Relaxed surfaces of BaNi2As2 (I4/mmm)

Miller indices refer to the conventional cell with roughly a = 4.1 Å, c = 12.0 Å. A slab's termination, or an adsorbate's site, needn't be the most stable one. Unless it was free, the lattice is the bulk crystal's, which may come from another functional.

A (001) slab (8 As, 4 Ba and 8 Ni atoms), relaxed in RPBE:
20
Lattice="5.9207 0 0 0 5.9207 0 0 0 27.8211" pbc="T T F"
Ba 0 0 8.342
As 2.96 0 9.733
As 0 2.96 9.733
Ni 1.506 1.506 10.903
Ni 4.415 1.506 10.903
Ni 1.506 4.415 10.903
Ni 4.415 4.415 10.903
As 0 0 11.985
As 2.96 2.96 12.128
Ba 2.96 0 13.911
Ba 0 2.96 13.911
As 0 0 15.693
As 2.96 2.96 15.836
Ni 1.454 1.454 16.918
Ni 4.466 1.454 16.918
Ni 1.454 4.466 16.918
Ni 4.466 4.466 16.918
As 2.96 0 18.088
As 0 2.96 18.088
Ba 2.96 2.96 19.479

A (001) slab with S added as an adsorbate (16 As, 8 Ba, 16 Ni and 1 S atoms), relaxed in RPBE with the first 22 atoms held:
41
Lattice="5.9207 5.9207 0 -5.9207 5.9207 0 0 0 27.8211" pbc="T T F"
Ba 0 0 7.092
Ba 0 5.921 7.092
As 0 2.96 8.483
As -2.96 5.921 8.483
As 2.96 5.921 8.483
As 0 8.881 8.483
Ni -1.506 1.506 9.653
Ni 1.506 1.506 9.653
Ni -4.415 4.415 9.653
Ni -1.506 4.415 9.653
Ni 1.506 4.415 9.653
Ni 4.415 4.415 9.653
Ni -1.506 7.426 9.653
Ni 1.506 7.426 9.653
As 0 0 10.735
As 0 5.921 10.735
As -2.96 2.96 10.878
As 2.96 2.96 10.878
Ba 0 2.96 12.661
Ba -2.96 5.921 12.661
Ba 2.96 5.921 12.661
Ba 0 8.881 12.661
As 0.115 0.218 14.582
As 3.076 3.199 14.58
As 2.688 8.761 14.598
As -0.241 5.779 14.66
Ni -1.474 3.994 15.639
Ni -4.033 7.393 15.632
Ni 1.219 4.252 15.68
Ni -4.319 4.694 15.712
Ni 4.157 7.247 15.66
Ni -1.329 7.665 15.685
Ni -1.174 10.444 15.707
Ni 1.378 7.093 15.76
As -2.558 5.879 16.715
As 0.026 2.511 16.784
As 2.883 5.611 16.77
As 0.268 8.964 16.831
Ba -2.796 2.845 18.421
Ba -2.938 8.751 18.416
S 0.089 2.641 19.259

A (001) slab with S added as an adsorbate (16 As, 8 Ba, 16 Ni and 1 S atoms), relaxed in RPBE with the first 22 atoms held:
41
Lattice="5.9207 5.9207 0 -5.9207 5.9207 0 0 0 27.8211" pbc="T T F"
Ba 0 0 7.092
Ba 0 5.921 7.092
As 0 2.96 8.483
As -2.96 5.921 8.483
As 2.96 5.921 8.483
As 0 8.881 8.483
Ni -1.506 1.506 9.653
Ni 1.506 1.506 9.653
Ni -4.415 4.415 9.653
Ni -1.506 4.415 9.653
Ni 1.506 4.415 9.653
Ni 4.415 4.415 9.653
Ni -1.506 7.426 9.653
Ni 1.506 7.426 9.653
As 0 0 10.735
As 0 5.921 10.735
As -2.96 2.96 10.878
As 2.96 2.96 10.878
Ba 0 2.96 12.661
Ba -2.96 5.921 12.661
Ba 2.96 5.921 12.661
Ba 0 8.881 12.661
As 2.689 2.805 14.624
As -2.849 3.241 14.633
As 5.627 5.719 14.678
As 0.141 6.246 14.686
Ni -1.318 1.754 15.631
Ni -1.101 4.513 15.652
Ni 1.681 4.766 15.66
Ni -4.48 6.937 15.66
Ni -1.796 7.204 15.736
Ni 1.914 7.449 15.736
Ni -1.531 9.898 15.729
Ni 1.179 10.14 15.757
As 0.424 2.991 16.554
As -3.006 5.489 16.792
As 3.418 5.919 16.758
As -0.026 8.402 16.787
Ba 2.743 2.784 18.695
Ba -2.129 2.829 18.757
S 0.32 2.833 20.182

A (001) slab (16 As, 8 Ba and 16 Ni atoms), relaxed in RPBE with the first 22 atoms held:
40
Lattice="5.9207 5.9207 0 -5.9207 5.9207 0 0 0 27.8211" pbc="T T F"
Ba 0 0 7.092
Ba 0 5.921 7.092
As 0 2.96 8.483
As -2.96 5.921 8.483
As 2.96 5.921 8.483
As 0 8.881 8.483
Ni -1.506 1.506 9.653
Ni 1.506 1.506 9.653
Ni -4.415 4.415 9.653
Ni -1.506 4.415 9.653
Ni 1.506 4.415 9.653
Ni 4.415 4.415 9.653
Ni -1.506 7.426 9.653
Ni 1.506 7.426 9.653
As 0 0 10.735
As 0 5.921 10.735
As -2.96 2.96 10.878
As 2.96 2.96 10.878
Ba 0 2.96 12.661
Ba -2.96 5.921 12.661
Ba 2.96 5.921 12.661
Ba 0 8.881 12.661
As 0.102 0.206 14.565
As 3.05 3.203 14.586
As -0.207 5.819 14.568
As 2.719 8.79 14.582
Ni -1.448 4.056 15.61
Ni 4.196 7.266 15.63
Ni -4.057 7.368 15.609
Ni -1.346 7.646 15.631
Ni 1.236 4.332 15.697
Ni -4.333 4.682 15.696
Ni 1.389 7.126 15.71
Ni -1.203 10.452 15.71
As 0.05 2.573 16.739
As -2.575 5.871 16.736
As 2.888 5.689 16.828
As 0.231 8.953 16.833
Ba -2.85 8.779 18.223
Ba 3.064 8.773 18.223
